Relaxed structures: Im-3m Na(110) on P63/mmc Be(0001)

12 cells of Na(110) on 33 of Be(0001), with [1-10] along [10-10]; the film is strained by −0.7% and −0.9% in the plane and +0.9% along its normal. The learned potential PET-MAD placed the film on the substrate, for up to three pairs of terminations. DFT then relaxed up to 6 Å on each side of the interface, with the rest of the substrate held and the rest of the film rigid, and the same atoms of each slab alone.

The interface (Be198Na48), relaxed in r2SCAN+rVV10:
246
Lattice="-10.1763 5.8753 0 -11.3071 -7.8338 0 0 0 33.6" pbc="T T F"
Be -11.308 -6.527 6.559
Be -14.7 -4.569 6.559
Be -12.439 -4.569 6.559
Be -10.177 -4.569 6.559
Be -7.916 -4.569 6.559
Be -18.092 -2.61 6.559
Be -15.831 -2.61 6.559
Be -13.569 -2.61 6.559
Be -11.308 -2.611 6.559
Be -9.046 -2.61 6.559
Be -6.785 -2.61 6.559
Be -4.524 -2.611 6.559
Be -19.223 -0.652 6.559
Be -16.961 -0.652 6.559
Be -14.7 -0.652 6.559
Be -12.439 -0.652 6.559
Be -10.177 -0.652 6.559
Be -7.916 -0.652 6.559
Be -5.654 -0.652 6.559
Be -3.393 -0.652 6.559
Be -1.132 -0.652 6.559
Be -15.831 1.306 6.559
Be -13.569 1.306 6.559
Be -11.308 1.306 6.559
Be -9.046 1.306 6.559
Be -6.785 1.306 6.559
Be -4.524 1.306 6.559
Be -2.262 1.306 6.559
Be -12.439 3.265 6.559
Be -10.177 3.265 6.559
Be -7.916 3.265 6.559
Be -5.654 3.265 6.559
Be -9.046 5.223 6.559
Be -12.438 -7.178 8.389
Be -15.83 -5.219 8.389
Be -13.568 -5.219 8.389
Be -11.307 -5.219 8.389
Be -9.046 -5.219 8.389
Be -19.222 -3.261 8.389
Be -16.96 -3.261 8.389
Be -14.699 -3.261 8.389
Be -12.438 -3.261 8.389
Be -10.176 -3.261 8.389
Be -7.915 -3.261 8.389
Be -5.654 -3.261 8.389
Be -20.353 -1.302 8.389
Be -18.091 -1.302 8.389
Be -15.83 -1.302 8.389
Be -13.568 -1.302 8.389
Be -11.307 -1.302 8.389
Be -9.046 -1.302 8.389
Be -6.784 -1.302 8.389
Be -4.523 -1.302 8.389
Be -2.261 -1.302 8.389
Be -16.96 0.656 8.389
Be -14.699 0.656 8.389
Be -12.438 0.656 8.389
Be -10.176 0.656 8.389
Be -7.915 0.656 8.389
Be -5.653 0.656 8.389
Be -3.392 0.656 8.389
Be -13.568 2.614 8.389
Be -11.307 2.614 8.389
Be -9.046 2.614 8.389
Be -6.784 2.614 8.389
Be -10.176 4.573 8.389
Be -13.566 -6.526 10.175
Be -11.304 -6.527 10.175
Be -16.958 -4.568 10.175
Be -14.696 -4.568 10.175
Be -12.435 -4.568 10.175
Be -10.174 -4.568 10.175
Be -7.912 -4.568 10.175
Be -20.35 -2.61 10.175
Be -18.088 -2.61 10.175
Be -15.827 -2.61 10.175
Be -13.566 -2.61 10.175
Be -11.304 -2.61 10.175
Be -9.043 -2.61 10.175
Be -6.781 -2.61 10.175
Be -4.52 -2.61 10.175
Be -19.219 -0.651 10.175
Be -16.958 -0.651 10.175
Be -14.696 -0.651 10.175
Be -12.435 -0.651 10.175
Be -10.174 -0.651 10.175
Be -7.912 -0.651 10.175
Be -5.651 -0.651 10.175
Be -3.389 -0.651 10.175
Be -1.128 -0.651 10.175
Be -15.827 1.307 10.175
Be -13.566 1.307 10.175
Be -11.304 1.307 10.175
Be -9.043 1.307 10.175
Be -6.781 1.307 10.175
Be -4.52 1.307 10.175
Be -12.435 3.266 10.175
Be -10.173 3.266 10.175
Be -7.912 3.266 10.175
Be -12.435 -7.176 11.975
Be -15.828 -5.216 11.976
Be -13.567 -5.217 11.977
Be -11.304 -5.217 11.974
Be -9.044 -5.217 11.977
Be -19.219 -3.259 11.97
Be -16.957 -3.26 11.974
Be -14.698 -3.259 11.972
Be -12.434 -3.259 11.968
Be -10.173 -3.26 11.974
Be -7.912 -3.259 11.97
Be -5.65 -3.259 11.972
Be -20.35 -1.3 11.971
Be -18.088 -1.3 11.974
Be -15.827 -1.3 11.977
Be -13.567 -1.299 11.974
Be -11.305 -1.3 11.977
Be -9.042 -1.3 11.975
Be -6.783 -1.299 11.977
Be -4.52 -1.3 11.975
Be -2.258 -1.3 11.974
Be -16.958 0.658 11.973
Be -14.696 0.658 11.975
Be -12.437 0.658 11.975
Be -10.173 0.657 11.969
Be -7.912 0.657 11.974
Be -5.651 0.658 11.971
Be -3.389 0.658 11.969
Be -13.565 2.616 11.976
Be -11.305 2.618 11.972
Be -9.043 2.617 11.976
Be -6.781 2.617 11.976
Be -10.175 4.575 11.976
Be -13.561 -6.526 13.767
Be -11.307 -6.527 13.767
Be -14.697 -4.574 13.775
Be -12.438 -4.575 13.765
Be -10.174 -4.57 13.783
Be -7.917 -4.574 13.765
Be -18.089 -2.609 13.766
Be -15.83 -2.611 13.774
Be -13.571 -2.608 13.755
Be -11.3 -2.608 13.765
Be -9.046 -2.611 13.765
Be -6.781 -2.607 13.763
Be -4.516 -2.612 13.769
Be -16.955 -0.656 13.77
Be -14.699 -0.653 13.777
Be -12.433 -0.654 13.776
Be -10.175 -0.659 13.766
Be -7.914 -0.654 13.783
Be -5.653 -0.657 13.771
Be -3.392 -0.656 13.765
Be -1.129 -0.652 13.782
Be -19.217 -0.65 13.769
Be -15.829 1.306 13.767
Be -13.567 1.307 13.779
Be -11.311 1.306 13.755
Be -9.041 1.309 13.765
Be -6.785 1.306 13.768
Be -4.523 1.31 13.757
Be -12.437 3.265 13.771
Be -10.171 3.265 13.774
Be -7.912 3.258 13.768
Be -5.653 3.263 13.781
Be -9.049 5.221 13.759
Be -19.22 -3.258 15.524
Be -12.438 -3.259 15.5
Be -7.9 -3.267 15.53
Be -5.653 -3.264 15.549
Be -20.339 -1.312 15.536
Be -10.175 0.658 15.503
Be -5.637 0.653 15.54
Be -3.392 0.656 15.514
Be -12.431 -7.177 15.609
Be -13.56 -5.218 15.629
Be -11.307 -5.216 15.592
Be -9.037 -5.222 15.631
Be -16.966 -3.259 15.587
Be -14.682 -3.262 15.56
Be -10.174 -3.26 15.598
Be -18.09 -1.309 15.586
Be -15.821 -1.307 15.622
Be -13.559 -1.314 15.58
Be -11.301 -1.306 15.633
Be -9.044 -1.304 15.603
Be -6.777 -1.308 15.629
Be -4.514 -1.298 15.599
Be -2.264 -1.297 15.588
Be -16.955 0.66 15.562
Be -14.704 0.661 15.584
Be -12.422 0.656 15.593
Be -7.918 0.656 15.589
Be -13.559 2.613 15.618
Be -11.295 2.602 15.552
Be -9.042 2.608 15.62
Be -6.779 2.61 15.614
Be -4.515 2.605 15.611
Be -10.164 4.572 15.617
Na -10.661 -6.555 18.105
Na -15.688 -3.608 18.116
Na -12.103 -3.313 18.086
Na -8.558 -2.943 18.101
Na -4.983 -2.637 18.117
Na -17.247 -0.344 18.121
Na -13.657 -0.056 18.119
Na -10.06 0.308 18.089
Na -6.49 0.685 18.108
Na -2.92 0.895 18.099
Na -11.578 3.534 18.111
Na -7.979 3.933 18.106
Na -13.178 -5.086 21.15
Na -9.59 -4.761 21.151
Na -18.267 -2.142 21.175
Na -14.681 -1.817 21.187
Na -11.094 -1.506 21.156
Na -7.509 -1.173 21.159
Na -3.94 -0.847 21.173
Na -16.183 1.438 21.176
Na -12.593 1.756 21.174
Na -9.013 2.095 21.165
Na -5.448 2.428 21.183
Na -10.54 5.349 21.16
Na -10.629 -6.555 24.181
Na -15.717 -3.617 24.181
Na -12.136 -3.291 24.181
Na -8.556 -2.964 24.181
Na -4.975 -2.638 24.181
Na -17.225 -0.353 24.181
Na -13.644 -0.026 24.181
Na -10.063 0.3 24.181
Na -6.483 0.626 24.181
Na -2.902 0.953 24.181
Na -11.571 3.564 24.181
Na -7.991 3.89 24.181
Na -13.173 -5.082 27.163
Na -9.592 -4.755 27.163
Na -18.261 -2.144 27.163
Na -14.68 -1.818 27.163
Na -11.1 -1.491 27.163
Na -7.519 -1.165 27.163
Na -3.939 -0.838 27.163
Na -16.188 1.446 27.163
Na -12.607 1.773 27.163
Na -9.027 2.099 27.163
Na -5.446 2.426 27.163
Na -10.534 5.363 27.163

The strained slab of Im-3m Na(110) alone (Na48), relaxed in r2SCAN+rVV10:
48
Lattice="-10.1763 5.8753 0 -11.3071 -7.8338 0 0 0 22.4" pbc="T T F"
Na -10.626 -6.546 6.726
Na -15.714 -3.608 6.726
Na -12.134 -3.282 6.726
Na -8.553 -2.955 6.726
Na -4.973 -2.629 6.726
Na -17.222 -0.344 6.726
Na -13.641 -0.018 6.726
Na -10.061 0.309 6.726
Na -6.48 0.635 6.726
Na -2.9 0.961 6.726
Na -11.568 3.573 6.726
Na -7.988 3.899 6.726
Na -13.17 -5.077 9.711
Na -9.59 -4.751 9.711
Na -18.258 -2.139 9.711
Na -14.678 -1.813 9.711
Na -11.097 -1.487 9.711
Na -7.517 -1.16 9.711
Na -3.936 -0.834 9.711
Na -16.185 1.451 9.711
Na -12.605 1.778 9.711
Na -9.024 2.104 9.711
Na -5.444 2.43 9.711
Na -10.532 5.368 9.711
Na -10.625 -6.551 12.692
Na -15.713 -3.614 12.692
Na -12.133 -3.287 12.692
Na -8.552 -2.961 12.692
Na -4.971 -2.634 12.692
Na -17.221 -0.349 12.692
Na -13.64 -0.023 12.692
Na -10.06 0.303 12.692
Na -6.479 0.63 12.692
Na -2.899 0.956 12.692
Na -11.567 3.567 12.692
Na -7.987 3.894 12.692
Na -13.169 -5.078 15.674
Na -9.588 -4.752 15.674
Na -18.257 -2.141 15.674
Na -14.677 -1.814 15.674
Na -11.096 -1.488 15.674
Na -7.515 -1.161 15.674
Na -3.935 -0.835 15.674
Na -16.184 1.45 15.674
Na -12.604 1.776 15.674
Na -9.023 2.103 15.674
Na -5.442 2.429 15.674
Na -10.531 5.367 15.674
